Relaxed structures: P-6m2 NbN(10-10) on Pm-3m SrMg(110)

6 cells of NbN(10-10) on 2 of SrMg(110), with [1-210] along [1-10]; the film is strained by +0.2% and −3.0% in the plane and +0.7% along its normal. The learned potential PET-MAD placed the film on the substrate, for up to three pairs of terminations. DFT then relaxed up to 6 Å on each side of the interface, with the rest of the substrate held and the rest of the film rigid, and the same atoms of each slab alone.

The interface (8 Mg, 30 N, 30 Nb and 8 Sr atoms), relaxed in r2SCAN+rVV10:
76
Lattice="0 5.9101 0 -8.3582 0 0 0 0 35.84" pbc="T T F"
Sr -4.179 2.946 6.897
Sr 0 2.946 6.897
Mg -6.269 5.902 7.103
Mg -2.09 5.902 7.103
Mg -6.266 2.956 9.796
Mg -2.087 2.956 9.796
Sr -4.179 5.909 9.903
Sr 0.001 5.909 9.903
Sr -4.189 2.944 12.816
Sr -0.026 2.944 12.806
Mg -6.314 5.899 12.753
Mg -2.075 5.901 12.777
Sr -8.356 5.888 15.639
Sr -4.229 5.891 15.565
Mg -6.406 2.933 15.85
Mg -2.066 2.933 15.975
N -6.718 2.931 17.921
N -3.91 2.931 17.899
N -1.145 2.931 17.915
N -6.72 5.886 17.904
N -1.138 5.886 17.946
N -3.929 5.886 17.989
Nb -2.536 1.446 18.661
Nb -8.107 1.458 18.671
Nb -5.32 1.454 18.655
Nb -8.107 4.404 18.671
Nb -5.32 4.408 18.655
Nb -2.536 4.416 18.661
N -6.714 1.452 20.369
N -3.931 1.456 20.375
N -1.142 1.454 20.376
N -6.715 4.41 20.369
N -3.93 4.406 20.375
N -1.142 4.409 20.376
Nb -8.108 2.931 21.233
Nb -5.322 2.931 21.229
Nb -2.536 2.931 21.233
Nb -8.108 5.886 21.234
Nb -5.322 5.886 21.23
Nb -2.536 5.886 21.233
N -6.715 2.931 22.948
N -3.929 2.931 22.948
N -1.143 2.931 22.948
N -6.715 5.886 22.948
N -3.929 5.886 22.948
N -1.143 5.886 22.948
Nb -8.108 1.454 23.805
Nb -5.322 1.454 23.805
Nb -2.536 1.454 23.805
Nb -8.108 4.409 23.805
Nb -5.322 4.409 23.805
Nb -2.536 4.409 23.805
N -6.717 1.453 25.52
N -3.931 1.453 25.52
N -1.145 1.453 25.52
N -6.717 4.408 25.52
N -3.931 4.408 25.52
N -1.145 4.408 25.52
Nb -8.109 2.93 26.384
Nb -5.323 2.93 26.384
Nb -2.537 2.93 26.384
Nb -8.109 5.886 26.384
Nb -5.323 5.886 26.384
Nb -2.537 5.886 26.384
N -6.718 2.929 28.079
N -3.932 2.929 28.079
N -1.146 2.929 28.079
N -6.718 5.884 28.079
N -3.932 5.884 28.079
N -1.146 5.884 28.079
Nb -8.108 1.453 28.939
Nb -5.322 1.453 28.939
Nb -2.536 1.453 28.939
Nb -8.108 4.408 28.939
Nb -5.322 4.408 28.939
Nb -2.536 4.408 28.939

The strained slab of P-6m2 NbN(10-10) alone (30 N and 30 Nb atoms), relaxed in r2SCAN+rVV10:
60
Lattice="0 5.9101 0 -8.3582 0 0 0 0 24" pbc="T T F"
N -6.732 2.93 6.525
N -3.946 2.93 6.525
N -1.16 2.93 6.524
N -6.732 5.885 6.525
N -3.946 5.885 6.525
N -1.16 5.885 6.525
Nb -8.125 1.452 7.144
Nb -5.339 1.452 7.144
Nb -2.553 1.453 7.144
Nb -8.125 4.408 7.144
Nb -5.339 4.408 7.144
Nb -2.553 4.408 7.144
N -6.731 1.452 8.906
N -3.946 1.452 8.906
N -1.159 1.452 8.906
N -6.731 4.407 8.906
N -3.946 4.408 8.906
N -1.159 4.407 8.906
Nb -8.125 2.93 9.763
Nb -5.339 2.93 9.763
Nb -2.553 2.93 9.763
Nb -8.125 5.885 9.763
Nb -5.339 5.885 9.763
Nb -2.553 5.885 9.763
N -6.731 2.932 11.488
N -3.945 2.932 11.488
N -1.159 2.932 11.488
N -6.731 5.887 11.488
N -3.945 5.887 11.488
N -1.159 5.887 11.488
Nb -8.124 1.455 12.345
Nb -5.338 1.455 12.345
Nb -2.552 1.455 12.345
Nb -8.124 4.41 12.345
Nb -5.338 4.41 12.345
Nb -2.552 4.41 12.345
N -6.733 1.454 14.061
N -3.947 1.454 14.061
N -1.161 1.454 14.061
N -6.733 4.409 14.061
N -3.947 4.409 14.061
N -1.161 4.409 14.061
Nb -8.125 2.932 14.925
Nb -5.339 2.932 14.925
Nb -2.553 2.932 14.925
Nb -8.125 5.887 14.925
Nb -5.339 5.887 14.925
Nb -2.553 5.887 14.925
N -6.734 2.93 16.619
N -3.948 2.93 16.619
N -1.162 2.93 16.619
N -6.734 5.885 16.619
N -3.948 5.885 16.619
N -1.162 5.885 16.619
Nb -8.124 1.454 17.48
Nb -5.338 1.454 17.48
Nb -2.552 1.454 17.48
Nb -8.124 4.409 17.48
Nb -5.338 4.409 17.48
Nb -2.552 4.409 17.48
